Relaxed structures: Fm-3m Pt(111) on Fd-3m MgIn2S4(100)

17 cells of Pt(111) on 2 of MgIn2S4(100), with [2-31] along [011]; the film is strained by +4.0% and −2.2% in the plane and −1.1% along its normal. The learned potential PET-MAD placed the film on the substrate, for up to three pairs of terminations. DFT then relaxed up to 6 Å on each side of the interface, with the rest of the substrate held and the rest of the film rigid, and the same atoms of each slab alone.

The interface (In28Mg14Pt102S56), relaxed in r2SCAN+rVV10:
200
Lattice="7.6116 0 0 0 15.2231 0 0 0 46.08" pbc="T T F"
S 5.643 0.516 7.067
S 5.643 8.127 7.067
S 2.024 3.241 7.515
S 2.024 10.852 7.515
In 3.841 1.773 7.839
In 3.841 9.385 7.839
Mg 6.57 0.063 9.205
Mg 6.57 7.675 9.205
In 1.961 3.844 9.956
S 3.935 5.583 9.957
In 1.961 11.455 9.956
S 3.935 13.195 9.957
S 7.596 5.63 10.212
S 7.596 13.241 10.212
S 7.507 2.088 10.319
S 7.507 9.7 10.319
S 3.897 1.944 10.374
S 3.897 9.556 10.374
In 5.653 3.881 10.571
In 5.653 11.492 10.571
Mg 3.842 7.392 11.613
Mg 3.842 15.003 11.613
S 1.859 3.845 12.701
S 1.859 11.456 12.701
In 0.074 1.936 12.903
In 0.106 5.737 12.896
In 0.074 9.547 12.903
In 0.106 13.349 12.896
S 1.84 0.024 12.983
S 5.902 3.853 13.047
S 1.84 7.635 12.983
S 5.882 7.595 12.978
S 5.902 11.464 13.047
S 5.882 15.206 12.978
Mg 3.806 3.806 14.254
Mg 3.806 11.417 14.254
S 0 1.8 15.526
S 0 5.811 15.526
S 0 9.412 15.526
S 0 13.423 15.526
In 1.903 0 15.599
In 5.709 0 15.599
In 1.903 7.612 15.599
In 5.709 7.612 15.599
S 3.806 1.8 15.672
S 3.806 5.811 15.672
S 3.806 9.412 15.672
S 3.806 13.423 15.672
Mg 0 3.806 16.945
Mg 0 11.417 16.945
S 2.006 0 18.218
S 5.606 0 18.218
S 2.006 7.612 18.218
S 5.606 7.612 18.218
In 3.806 1.903 18.29
In 3.806 5.709 18.29
In 3.806 9.514 18.29
In 3.806 13.32 18.29
S 2.006 3.806 18.363
S 5.606 3.806 18.363
S 2.006 11.417 18.363
S 5.606 11.417 18.363
Mg 0 0 19.636
Mg 0 7.612 19.636
S 3.827 2 20.913
S 3.738 5.582 20.893
S 3.823 9.647 20.869
S 3.852 13.221 20.912
S 7.574 2.027 21.025
In 1.89 3.773 21.012
In 5.665 3.838 20.989
In 1.919 11.39 21.006
In 5.737 11.444 20.99
S 7.592 5.604 21.057
S 7.586 9.601 21.105
S 0.053 13.219 21.057
Mg 3.609 7.636 22.169
Mg 4.165 15.216 22.313
S 1.956 0.04 23.492
In 7.475 1.928 23.579
S 5.668 3.846 23.625
In 7.476 5.713 23.636
S 1.918 11.317 23.601
S 5.827 11.497 23.639
S 1.712 3.744 23.682
S 5.542 7.59 23.67
In 7.531 9.522 23.74
In 0.134 13.289 23.668
S 1.713 7.606 23.777
S 6.014 15.175 23.987
Mg 3.582 4.273 25.353
Mg 3.976 11.627 25.356
In 3.744 7.604 25.553
In 2.629 0.372 25.78
S 5.06 2.104 26.302
S 7.569 5.56 26.259
S 6.492 9.332 26.331
S 0.975 12.748 26.253
Pt 4.616 13.189 27.535
Pt 1.213 4.276 27.643
Pt 3.38 5.973 27.556
Pt 5.073 10.558 27.63
Pt 2.475 11.46 27.551
Pt 4.314 0.559 27.811
Pt 1.629 1.596 27.839
Pt 6.738 2.459 27.783
Pt 3.793 3.328 27.772
Pt 5.991 5.08 27.781
Pt 0.813 7 27.793
Pt 5.635 7.755 27.792
Pt 3.01 8.769 27.764
Pt 1.96 14.087 27.816
Pt 0.471 9.676 27.855
Pt 7.164 12.276 27.895
Pt 6.912 14.976 27.916
Pt 4.005 11.677 29.915
Pt 2.735 4.539 29.961
Pt 4.944 6.358 30.011
Pt 2.3 7.238 30.016
Pt 3.569 14.389 30.008
Pt 0.921 0.075 30.112
Pt 5.863 0.976 30.116
Pt 3.209 1.868 30.117
Pt 0.512 2.783 30.051
Pt 5.431 3.67 30.055
Pt 0.036 5.457 30.069
Pt 7.229 8.141 30.087
Pt 4.548 9.032 30.084
Pt 1.868 9.934 30.062
Pt 6.711 10.795 30.086
Pt 1.307 12.588 30.085
Pt 6.179 13.475 30.091
Pt 2.524 0.353 32.303
Pt 7.469 1.271 32.314
Pt 4.785 2.169 32.309
Pt 2.085 3.067 32.299
Pt 7.014 3.953 32.301
Pt 4.301 4.841 32.259
Pt 1.646 5.738 32.266
Pt 6.546 6.623 32.303
Pt 3.867 7.518 32.287
Pt 1.204 8.418 32.302
Pt 6.117 9.306 32.319
Pt 3.429 10.221 32.299
Pt 0.732 11.096 32.315
Pt 5.61 11.987 32.278
Pt 2.964 12.891 32.255
Pt 0.252 13.783 32.316
Pt 5.18 14.687 32.306
Pt 4.132 0.649 34.514
Pt 1.445 1.544 34.514
Pt 6.37 2.44 34.514
Pt 3.684 3.335 34.514
Pt 0.997 4.231 34.514
Pt 5.923 5.126 34.514
Pt 3.236 6.022 34.514
Pt 0.55 6.917 34.514
Pt 5.475 7.813 34.514
Pt 2.788 8.708 34.514
Pt 0.102 9.604 34.514
Pt 5.027 10.499 34.514
Pt 2.341 11.394 34.514
Pt 7.266 12.29 34.514
Pt 4.579 13.185 34.514
Pt 1.893 14.081 34.514
Pt 6.818 14.976 34.514
Pt 0.827 0.057 36.734
Pt 5.753 0.952 36.734
Pt 3.066 1.848 36.734
Pt 0.38 2.743 36.734
Pt 5.305 3.638 36.734
Pt 2.618 4.534 36.734
Pt 7.543 5.429 36.734
Pt 4.857 6.325 36.734
Pt 2.171 7.22 36.734
Pt 7.096 8.116 36.734
Pt 4.409 9.011 36.734
Pt 1.723 9.907 36.734
Pt 6.648 10.802 36.734
Pt 3.961 11.698 36.734
Pt 1.275 12.593 36.734
Pt 6.2 13.489 36.734
Pt 3.514 14.384 36.734
Pt 2.454 0.362 38.996
Pt 7.379 1.258 38.996
Pt 4.693 2.153 38.996
Pt 2.006 3.049 38.996
Pt 6.931 3.944 38.996
Pt 4.245 4.84 38.996
Pt 1.558 5.735 38.996
Pt 6.484 6.631 38.996
Pt 3.797 7.526 38.996
Pt 1.111 8.422 38.996
Pt 6.036 9.317 38.996
Pt 3.349 10.213 38.996
Pt 0.663 11.108 38.996
Pt 5.588 12.004 38.996
Pt 2.902 12.899 38.996
Pt 0.215 13.795 38.996
Pt 5.14 14.69 38.996

The strained slab of Fm-3m Pt(111) alone (Pt102), relaxed in r2SCAN+rVV10:
102
Lattice="7.6116 0 0 0 15.2231 0 0 0 25.6" pbc="T T F"
Pt 4.292 0.686 7.248
Pt 1.605 1.582 7.248
Pt 6.53 2.477 7.248
Pt 3.844 3.373 7.248
Pt 1.157 4.268 7.248
Pt 6.082 5.164 7.247
Pt 3.395 6.059 7.247
Pt 0.709 6.954 7.247
Pt 5.634 7.85 7.248
Pt 2.947 8.745 7.248
Pt 0.262 9.641 7.248
Pt 5.188 10.537 7.248
Pt 2.501 11.432 7.247
Pt 7.425 12.327 7.247
Pt 4.738 13.223 7.247
Pt 2.052 14.118 7.247
Pt 6.977 15.014 7.248
Pt 0.953 0.093 9.495
Pt 5.879 0.989 9.495
Pt 3.193 1.884 9.495
Pt 0.506 2.78 9.495
Pt 5.432 3.675 9.495
Pt 2.745 4.571 9.495
Pt 0.058 5.466 9.495
Pt 4.983 6.362 9.495
Pt 2.297 7.257 9.495
Pt 7.222 8.153 9.495
Pt 4.536 9.048 9.495
Pt 1.85 9.944 9.495
Pt 6.775 10.839 9.495
Pt 4.088 11.735 9.495
Pt 1.401 12.63 9.495
Pt 6.326 13.525 9.495
Pt 3.64 14.421 9.495
Pt 2.55 0.39 11.702
Pt 7.475 1.286 11.702
Pt 4.789 2.181 11.702
Pt 2.103 3.077 11.702
Pt 7.028 3.972 11.702
Pt 4.341 4.868 11.702
Pt 1.655 5.763 11.702
Pt 6.58 6.659 11.702
Pt 3.893 7.554 11.702
Pt 1.207 8.45 11.702
Pt 6.132 9.345 11.702
Pt 3.446 10.241 11.702
Pt 0.759 11.136 11.702
Pt 5.684 12.032 11.702
Pt 2.997 12.927 11.702
Pt 0.311 13.823 11.702
Pt 5.236 14.718 11.702
Pt 4.155 0.685 13.91
Pt 1.468 1.58 13.91
Pt 6.393 2.476 13.91
Pt 3.707 3.371 13.91
Pt 1.02 4.267 13.91
Pt 5.946 5.162 13.91
Pt 3.259 6.058 13.91
Pt 0.573 6.953 13.91
Pt 5.498 7.848 13.91
Pt 2.811 8.744 13.91
Pt 0.125 9.639 13.91
Pt 5.05 10.535 13.91
Pt 2.364 11.43 13.91
Pt 7.289 12.326 13.91
Pt 4.602 13.221 13.91
Pt 1.916 14.117 13.91
Pt 6.841 15.012 13.91
Pt 0.85 0.092 16.13
Pt 5.775 0.988 16.13
Pt 3.089 1.884 16.13
Pt 0.403 2.779 16.13
Pt 5.328 3.674 16.13
Pt 2.641 4.57 16.13
Pt 7.566 5.465 16.13
Pt 4.88 6.361 16.13
Pt 2.193 7.256 16.13
Pt 7.119 8.152 16.13
Pt 4.432 9.047 16.13
Pt 1.746 9.943 16.13
Pt 6.671 10.838 16.13
Pt 3.985 11.734 16.13
Pt 1.298 12.629 16.13
Pt 6.223 13.525 16.13
Pt 3.537 14.42 16.13
Pt 2.477 0.398 18.392
Pt 7.402 1.294 18.392
Pt 4.716 2.189 18.392
Pt 2.029 3.085 18.392
Pt 6.954 3.98 18.392
Pt 4.268 4.876 18.392
Pt 1.581 5.771 18.392
Pt 6.507 6.667 18.392
Pt 3.82 7.562 18.392
Pt 1.134 8.458 18.392
Pt 6.059 9.353 18.392
Pt 3.372 10.249 18.392
Pt 0.686 11.144 18.392
Pt 5.611 12.04 18.392
Pt 2.925 12.935 18.392
Pt 0.238 13.831 18.392
Pt 5.163 14.726 18.392
